Relaxed structures: Fd-3m ZnAl2O4(110) on Cmc21 BaZnF4(010)

1 cell of ZnAl2O4(110) on 2 of BaZnF4(010), with [1-10] along [001]; the film is strained by +4.5% and +1.1% in the plane and −1.8% along its normal. The learned potential PET-MAD placed the film on the substrate, for up to three pairs of terminations. DFT then relaxed up to 6 Å on each side of the interface, with the rest of the substrate held and the rest of the film rigid, and the same atoms of each slab alone.

The interface (28 Al, 12 Ba, 48 F, 56 O and 26 Zn atoms), relaxed in r2SCAN+rVV10:
170
Lattice="0 5.7647 0 -8.4256 0 0 0 0 56" pbc="T T F"
F -6.321 4.337 7.453
F -2.108 4.337 7.453
F -6.319 1.526 7.881
F -2.107 1.526 7.881
Ba -4.216 2.943 8.393
Ba -0.003 2.943 8.393
Zn -6.32 5.641 8.891
Zn -2.107 5.641 8.891
F -4.212 5.594 9.146
F 0.001 5.594 9.146
F -6.318 3.821 9.977
F -2.105 3.821 9.977
F -6.318 0.862 10.64
F -2.105 0.862 10.64
F -8.425 2.649 11.38
F -4.212 2.649 11.38
Zn -6.319 2.677 11.575
Zn -2.106 2.677 11.575
Ba -4.213 5.754 12.356
Ba 0 5.754 12.356
F -6.319 4.236 12.745
F -2.106 4.236 12.745
F -6.319 1.475 13.149
F -2.106 1.475 13.149
F -4.213 4.358 14.577
F 0 4.358 14.577
F -4.213 1.354 14.981
F 0 1.354 14.981
Ba -6.319 2.872 15.37
Ba -2.106 2.872 15.37
Zn -4.213 5.557 16.163
Zn 0 5.557 16.163
F -6.319 5.519 16.336
F -2.106 5.519 16.336
F -4.213 3.696 17.045
F 0 3.696 17.045
F -4.213 0.813 17.845
F 0 0.813 17.845
F -6.319 2.636 18.553
F -2.106 2.636 18.553
Zn -4.213 2.674 18.726
Zn 0 2.674 18.726
Ba -6.319 5.754 19.519
Ba -2.106 5.754 19.519
F -4.213 4.236 19.908
F 0 4.236 19.908
F -4.213 1.475 20.313
F 0 1.475 20.313
F -6.319 4.358 21.74
F -2.106 4.358 21.74
F -6.319 1.354 22.144
F -2.106 1.354 22.144
Ba -4.214 2.846 22.585
Ba -0.003 2.85 22.569
Zn -6.323 5.556 23.282
Zn -2.106 5.566 23.319
F -4.209 5.51 23.444
F -0.005 5.542 23.387
F -6.345 3.83 24.347
F -2.081 3.863 24.417
F -6.3 1.054 24.781
F -2.117 0.98 24.918
F -4.135 2.697 25.843
F -0.086 2.68 25.869
Zn -6.333 2.664 26.044
Zn -2.109 2.664 26.097
Ba -8.326 5.617 26.35
Ba -4.316 5.647 26.405
F -6.294 4.246 27.065
F -6.295 1.26 27.314
F -2.169 4.288 27.328
F -2.174 1.167 27.524
O -0.243 5.508 28.749
Al -1.991 5.534 28.911
O -3.909 5.515 29.023
Zn -7.209 5.505 29.989
O -2.194 4.198 30.223
O -2.189 1.04 30.269
O -5.947 1.216 30.321
O -5.947 4.01 30.288
Al -4.176 1.034 30.381
Al -4.175 4.206 30.363
Zn -1.169 2.625 30.471
O -4.117 2.622 31.319
Al -6.243 2.621 31.429
O -3.876 5.494 31.63
Al -1.921 5.497 31.647
O -8.156 2.615 31.691
O -0.01 5.495 31.732
O -1.801 1.035 33.011
Al -8.252 1.159 32.993
O -6.342 1.349 33
Zn -3.006 2.613 33.003
O -6.339 3.879 32.993
Al -8.252 4.068 32.993
O -1.802 4.191 33.003
Zn -5.248 5.498 33.054
O -8.149 2.615 34.247
O -0.001 5.494 34.248
Al -6.182 2.614 34.391
Al -1.968 5.495 34.39
O -4.213 2.611 34.533
O -3.937 5.497 34.533
O -2.12 1.014 35.79
Al -4.075 1.172 35.79
O -6.03 1.33 35.79
Zn -0.94 2.608 35.79
O -6.041 3.907 35.79
Al -4.075 4.054 35.79
O -2.108 4.202 35.79
Zn -7.21 5.501 35.79
O -4.214 2.612 37.047
O -3.936 5.497 37.047
Al -6.181 2.613 37.19
Al -1.969 5.496 37.191
O -8.15 2.615 37.333
O -0.001 5.494 37.333
O -1.828 1.025 38.59
Al -8.288 1.171 38.59
O -6.321 1.32 38.59
Zn -2.997 2.619 38.59
O -6.332 3.896 38.59
Al -8.288 4.054 38.59
O -1.817 4.213 38.59
Zn -5.153 5.491 38.59
O -8.149 2.615 39.847
O -0.001 5.494 39.847
Al -6.182 2.614 39.991
Al -1.968 5.495 39.99
O -4.213 2.611 40.133
O -3.937 5.497 40.133
O -2.12 1.014 41.39
Al -4.075 1.172 41.39
O -6.03 1.33 41.39
Zn -0.94 2.608 41.39
O -6.041 3.907 41.39
Al -4.075 4.054 41.39
O -2.108 4.202 41.39
Zn -7.21 5.501 41.39
O -4.214 2.612 42.647
O -3.936 5.497 42.647
Al -6.181 2.613 42.79
Al -1.969 5.496 42.791
O -8.15 2.615 42.933
O -0.001 5.494 42.933
Zn -5.253 5.495 44.128
O -1.819 1.046 44.156
Al -8.245 1.155 44.194
O -6.337 1.344 44.189
Zn -3.031 2.614 44.196
O -6.336 3.88 44.19
Al -8.244 4.071 44.194
O -1.82 4.181 44.156
O -8.132 2.614 45.489
Al -1.945 5.494 45.475
O -0.038 5.495 45.453
O -3.892 5.496 45.559
Al -6.235 2.614 45.784
O -4.159 2.614 45.891
Zn -1.115 2.611 46.712
Al -4.191 1.021 46.838
Al -4.192 4.207 46.84
O -2.194 1.068 46.889
O -5.968 1.2 46.925
O -5.969 4.027 46.927
O -2.19 4.156 46.892
Zn -7.266 5.496 47.333
Al -1.966 5.496 48.105
O -3.81 5.495 48.17
O -0.336 5.503 48.545

The strained slab of Fd-3m ZnAl2O4(110) alone (28 Al, 56 O and 14 Zn atoms), relaxed in r2SCAN+rVV10:
98
Lattice="0 5.7647 0 -8.4256 0 0 0 0 33.6" pbc="T T F"
O -0.347 5.496 6.854
O -3.823 5.495 7.219
Al -1.98 5.494 7.285
Zn -7.285 5.494 8.069
Al -4.208 1.018 8.55
O -2.202 1.065 8.505
O -5.983 1.2 8.47
O -5.983 4.023 8.469
Al -4.208 4.206 8.549
O -2.202 4.158 8.504
Zn -1.131 2.611 8.679
O -4.171 2.612 9.502
Al -6.247 2.612 9.611
O -3.906 5.494 9.826
O -8.149 2.611 9.905
Al -1.955 5.494 9.908
O -0.043 5.493 9.936
O -1.826 1.04 11.232
Al -8.256 1.154 11.199
O -6.349 1.344 11.2
Zn -3.042 2.611 11.195
O -6.348 3.877 11.199
Al -8.256 4.068 11.199
O -1.827 4.182 11.231
Zn -5.262 5.493 11.265
O -8.16 2.613 12.457
O -0.012 5.492 12.457
Al -6.192 2.611 12.601
Al -1.979 5.493 12.6
O -4.224 2.609 12.743
O -3.948 5.494 12.743
O -2.13 1.011 14
Al -4.086 1.169 14
O -6.041 1.328 13.999
Zn -0.951 2.606 14
O -6.052 3.905 14
Al -4.086 4.051 14
O -2.119 4.2 14
Zn -7.221 5.499 13.999
O -4.225 2.609 15.257
O -3.947 5.495 15.257
Al -6.192 2.611 15.4
Al -1.98 5.493 15.401
O -8.161 2.612 15.543
O -0.011 5.491 15.543
O -1.839 1.022 16.8
Al -8.299 1.169 16.8
O -6.332 1.317 16.8
Zn -3.008 2.616 16.799
O -6.343 3.893 16.8
Al -8.299 4.052 16.8
O -1.828 4.21 16.799
Zn -5.164 5.488 16.8
O -8.16 2.613 18.057
O -0.012 5.492 18.057
Al -6.192 2.611 18.201
Al -1.979 5.493 18.2
O -4.224 2.609 18.343
O -3.948 5.494 18.343
O -2.13 1.011 19.6
Al -4.086 1.169 19.6
O -6.041 1.328 19.599
Zn -0.951 2.606 19.6
O -6.052 3.905 19.6
Al -4.086 4.051 19.6
O -2.119 4.2 19.6
Zn -7.221 5.499 19.599
O -4.225 2.609 20.857
O -3.947 5.495 20.857
Al -6.192 2.611 21
Al -1.98 5.493 21.001
O -8.161 2.612 21.143
O -0.011 5.491 21.143
Zn -5.263 5.493 22.338
O -1.83 1.043 22.366
Al -8.255 1.153 22.404
O -6.348 1.342 22.398
Zn -3.042 2.611 22.405
O -6.347 3.878 22.4
Al -8.255 4.068 22.404
O -1.83 4.178 22.365
O -8.143 2.611 23.698
Al -1.956 5.492 23.684
O -0.049 5.493 23.662
O -3.902 5.493 23.769
Al -6.246 2.612 23.994
O -4.17 2.612 24.1
Zn -1.125 2.609 24.922
Al -4.201 1.019 25.047
Al -4.202 4.204 25.049
O -2.205 1.066 25.099
O -5.978 1.198 25.134
O -5.979 4.025 25.136
O -2.201 4.153 25.102
Zn -7.276 5.494 25.543
Al -1.977 5.493 26.314
O -3.82 5.492 26.38
O -0.347 5.5 26.755
